Relaxed structures from a DFT study of CCN adsorbed on Si-terminated PtSi(011) (axes b < a < c)

They can include metastable forms and reference structures, such as a clean host or a free molecule. Learned potentials proposed many of the starting structures, and made any amorphous part.

A slab (C2NPt48Si48), relaxed in rev-vdW-DF2 with the first 48 atoms held:
99
Lattice="13.2958 0 0 -5.9615 11.8844 0 0 0 22.5" pbc="T T F"
Si 6.135 1.099 6
Si 12.101 1.52 6
Si 1.321 4.07 6
Si 7.286 4.491 6
Si -3.494 7.041 6
Si 2.472 7.462 6
Si 4.988 10.012 6
Si -2.342 10.433 6
Pt 3.877 0.831 6.859
Pt 8.06 2.352 6.859
Pt -0.938 3.802 6.859
Pt 3.245 5.323 6.859
Pt 7.544 6.773 6.859
Pt -1.569 8.294 6.859
Pt 2.729 9.744 6.859
Pt 6.912 11.265 6.859
Pt 10.164 0.376 7.21
Pt 1.167 1.826 7.21
Pt 5.35 3.347 7.21
Pt 9.648 4.797 7.21
Pt 0.535 6.318 7.21
Pt 4.834 7.768 7.21
Pt -4.279 9.289 7.21
Pt 0.019 10.739 7.21
Si 7.906 0.108 8.069
Si 10.422 2.658 8.069
Si 3.091 3.079 8.069
Si 5.607 5.629 8.069
Si -1.723 6.051 8.069
Si 0.793 8.601 8.069
Si 6.758 9.022 8.069
Si -4.021 11.572 8.069
Si 4.608 0.151 9.099
Si 7.124 2.701 9.099
Si -0.206 3.122 9.099
Si 2.31 5.672 9.099
Si 8.275 6.093 9.099
Si -2.505 8.643 9.099
Si 3.461 9.065 9.099
Si 5.977 11.615 9.099
Pt 0.567 0.984 9.958
Pt 4.866 2.433 9.958
Pt 9.049 3.955 9.958
Pt 0.051 5.405 9.958
Pt 4.234 6.926 9.958
Pt 8.533 8.376 9.958
Pt -0.58 9.897 9.958
Pt 3.719 11.347 9.958
Pt 6.349 4.919 10.249
Pt 5.8 9.406 10.236
Pt 6.951 0.473 10.265
Pt 11.171 1.966 10.263
Pt 2.14 3.446 10.273
Pt -2.673 6.413 10.258
Pt 1.543 7.906 10.261
Pt -3.27 10.874 10.284
Si 6.533 7.242 11.028
Si 2.845 1.301 11.126
Si 8.94 1.638 11.121
Si -1.966 4.269 11.11
Si 4.124 4.606 11.138
Si -0.689 7.581 11.124
Si 1.693 10.212 11.117
Si 7.797 10.554 11.127
Si -0.422 1.232 12.29
Si 5.515 1.642 12.299
Si 8.03 4.167 12.277
Si 0.723 4.619 12.292
Si 3.206 7.161 12.308
Si 9.198 7.592 12.295
Si -1.611 10.137 12.3
Si 4.391 10.546 12.274
Pt 5.224 8.33 12.895
Pt 10.54 0.965 13.039
Pt 10.023 5.387 13.017
Pt 0.388 11.339 13.037
Pt 1.551 2.449 13.057
Pt 5.692 3.941 13.096
Pt 7.264 6.353 13.057
Pt 0.895 6.922 13.061
Pt -3.947 9.854 13.135
Pt 3.558 0.41 13.207
Pt 7.829 1.894 13.205
Pt -1.24 3.39 13.189
Pt -1.8 7.844 13.205
Pt 2.425 9.342 13.196
Pt 6.698 10.823 13.209
Pt 3.041 4.893 13.253
Si 9.776 3.134 14.144
Si 1.282 0.185 14.154
Si 3.808 2.702 14.175
Si -1.03 5.678 14.159
Si 5.021 6.119 14.155
Si 7.39 8.67 14.227
Si 0.141 9.093 14.161
Si 2.669 11.626 14.151
N 5.225 6.492 15.841
C 6.162 7.329 15.949
C 7.131 8.185 15.906

A slab (C2NPt48Si48), relaxed in rev-vdW-DF2 with the first 48 atoms held:
99
Lattice="13.2958 0 0 -5.9615 11.8844 0 0 0 22.5" pbc="T T F"
Si 6.135 1.099 6
Si 12.101 1.52 6
Si 1.321 4.07 6
Si 7.286 4.491 6
Si -3.494 7.041 6
Si 2.472 7.462 6
Si 4.988 10.012 6
Si -2.342 10.433 6
Pt 3.877 0.831 6.859
Pt 8.06 2.352 6.859
Pt -0.938 3.802 6.859
Pt 3.245 5.323 6.859
Pt 7.544 6.773 6.859
Pt -1.569 8.294 6.859
Pt 2.729 9.744 6.859
Pt 6.912 11.265 6.859
Pt 10.164 0.376 7.21
Pt 1.167 1.826 7.21
Pt 5.35 3.347 7.21
Pt 9.648 4.797 7.21
Pt 0.535 6.318 7.21
Pt 4.834 7.768 7.21
Pt -4.279 9.289 7.21
Pt 0.019 10.739 7.21
Si 7.906 0.108 8.069
Si 10.422 2.658 8.069
Si 3.091 3.079 8.069
Si 5.607 5.629 8.069
Si -1.723 6.051 8.069
Si 0.793 8.601 8.069
Si 6.758 9.022 8.069
Si -4.021 11.572 8.069
Si 4.608 0.151 9.099
Si 7.124 2.701 9.099
Si -0.206 3.122 9.099
Si 2.31 5.672 9.099
Si 8.275 6.093 9.099
Si -2.505 8.643 9.099
Si 3.461 9.065 9.099
Si 5.977 11.615 9.099
Pt 0.567 0.984 9.958
Pt 4.866 2.433 9.958
Pt 9.049 3.955 9.958
Pt 0.051 5.405 9.958
Pt 4.234 6.926 9.958
Pt 8.533 8.376 9.958
Pt -0.58 9.897 9.958
Pt 3.719 11.347 9.958
Pt 6.941 0.493 10.233
Pt 11.172 1.96 10.286
Pt 2.138 3.443 10.265
Pt 6.359 4.938 10.264
Pt -2.674 6.415 10.27
Pt 1.537 7.895 10.256
Pt 5.81 9.383 10.258
Pt -3.27 10.877 10.26
Si 1.708 10.22 11.021
Si 2.842 1.297 11.116
Si 8.938 1.647 11.12
Si -1.969 4.27 11.128
Si 4.129 4.607 11.121
Si 6.517 7.239 11.112
Si -0.695 7.58 11.135
Si 7.795 10.552 11.125
Si -0.459 1.22 12.299
Si 5.541 1.639 12.283
Si 8.058 4.21 12.286
Si 0.699 4.601 12.297
Si 3.226 7.129 12.268
Si 9.21 7.593 12.294
Si -1.594 10.132 12.312
Si 4.393 10.555 12.295
Pt 0.416 11.315 12.908
Pt 1.538 2.422 13.037
Pt 5.726 3.945 13.041
Pt 5.207 8.357 13.025
Pt 2.438 9.314 13.039
Pt 10.499 0.939 13.133
Pt 10.033 5.422 13.051
Pt 0.872 6.904 13.069
Pt -3.911 9.894 13.059
Pt 3.576 0.427 13.194
Pt 7.848 1.925 13.208
Pt -1.263 3.373 13.212
Pt 3.014 4.864 13.203
Pt 7.244 6.365 13.193
Pt 6.687 10.814 13.209
Pt -1.763 7.875 13.255
Si 2.586 11.642 14.148
Si 1.296 0.177 14.164
Si 3.818 2.713 14.154
Si 9.762 3.162 14.166
Si -1.003 5.675 14.152
Si 4.96 6.104 14.151
Si 7.461 8.649 14.158
Si 0.23 9.083 14.219
N 2.369 11.271 15.831
C 0.556 9.48 15.912
C 1.471 10.393 15.949

A slab (C2NPt48Si48), relaxed in rev-vdW-DF2 with the first 48 atoms held:
99
Lattice="13.2958 0 0 -5.9615 11.8844 0 0 0 22.5" pbc="T T F"
Si 6.135 1.099 6
Si 12.101 1.52 6
Si 1.321 4.07 6
Si 7.286 4.491 6
Si -3.494 7.041 6
Si 2.472 7.462 6
Si 4.988 10.012 6
Si -2.342 10.433 6
Pt 3.877 0.831 6.859
Pt 8.06 2.352 6.859
Pt -0.938 3.802 6.859
Pt 3.245 5.323 6.859
Pt 7.544 6.773 6.859
Pt -1.569 8.294 6.859
Pt 2.729 9.744 6.859
Pt 6.912 11.265 6.859
Pt 10.164 0.376 7.21
Pt 1.167 1.826 7.21
Pt 5.35 3.347 7.21
Pt 9.648 4.797 7.21
Pt 0.535 6.318 7.21
Pt 4.834 7.768 7.21
Pt -4.279 9.289 7.21
Pt 0.019 10.739 7.21
Si 7.906 0.108 8.069
Si 10.422 2.658 8.069
Si 3.091 3.079 8.069
Si 5.607 5.629 8.069
Si -1.723 6.051 8.069
Si 0.793 8.601 8.069
Si 6.758 9.022 8.069
Si -4.021 11.572 8.069
Si 4.608 0.151 9.099
Si 7.124 2.701 9.099
Si -0.206 3.122 9.099
Si 2.31 5.672 9.099
Si 8.275 6.093 9.099
Si -2.505 8.643 9.099
Si 3.461 9.065 9.099
Si 5.977 11.615 9.099
Pt 0.567 0.984 9.958
Pt 4.866 2.433 9.958
Pt 9.049 3.955 9.958
Pt 0.051 5.405 9.958
Pt 4.234 6.926 9.958
Pt 8.533 8.376 9.958
Pt -0.58 9.897 9.958
Pt 3.719 11.347 9.958
Pt 1.543 7.913 10.247
Pt 6.949 0.477 10.261
Pt 11.175 1.963 10.254
Pt 2.15 3.421 10.273
Pt 6.357 4.942 10.286
Pt -2.688 6.431 10.303
Pt 5.816 9.379 10.27
Pt -3.263 10.891 10.267
Si 8.942 1.639 11.117
Si -2.001 4.278 11.081
Si 6.534 7.236 11.136
Si -0.697 7.607 11.132
Si 1.701 10.219 11.113
Si 7.811 10.541 11.128
Si 2.851 1.293 11.187
Si 4.131 4.605 11.163
Si 0.731 4.594 12.163
Si 3.274 7.177 12.245
Si -0.416 1.177 12.257
Si 5.53 1.659 12.302
Si 8.075 4.189 12.329
Si 9.292 7.542 12.315
Si -1.564 10.137 12.319
Si 4.417 10.529 12.29
Pt 10.551 0.949 13.015
Pt 0.939 6.904 12.977
Pt -3.855 9.862 13.037
Pt 0.411 11.342 13.043
Pt 1.494 2.414 13.081
Pt -1.242 3.357 13.101
Pt 5.258 8.347 13.057
Pt 7.85 1.882 13.202
Pt 5.722 3.935 13.152
Pt 3.035 4.963 13.234
Pt 10.094 5.349 13.187
Pt 7.327 6.358 13.206
Pt 2.448 9.32 13.176
Pt 6.725 10.789 13.217
Pt 3.596 0.468 13.296
Pt -1.707 7.813 13.293
Si -0.832 5.599 14.131
Si 5.036 6.118 14.125
Si 1.322 0.131 14.159
Si 9.796 3.085 14.157
Si 7.54 8.652 14.21
Si 0.201 9.09 14.156
Si 2.691 11.611 14.164
Si 3.811 2.713 14.506
C 2.239 3.674 14.864
C 1.159 4.321 15.297
N 0.115 4.933 15.522
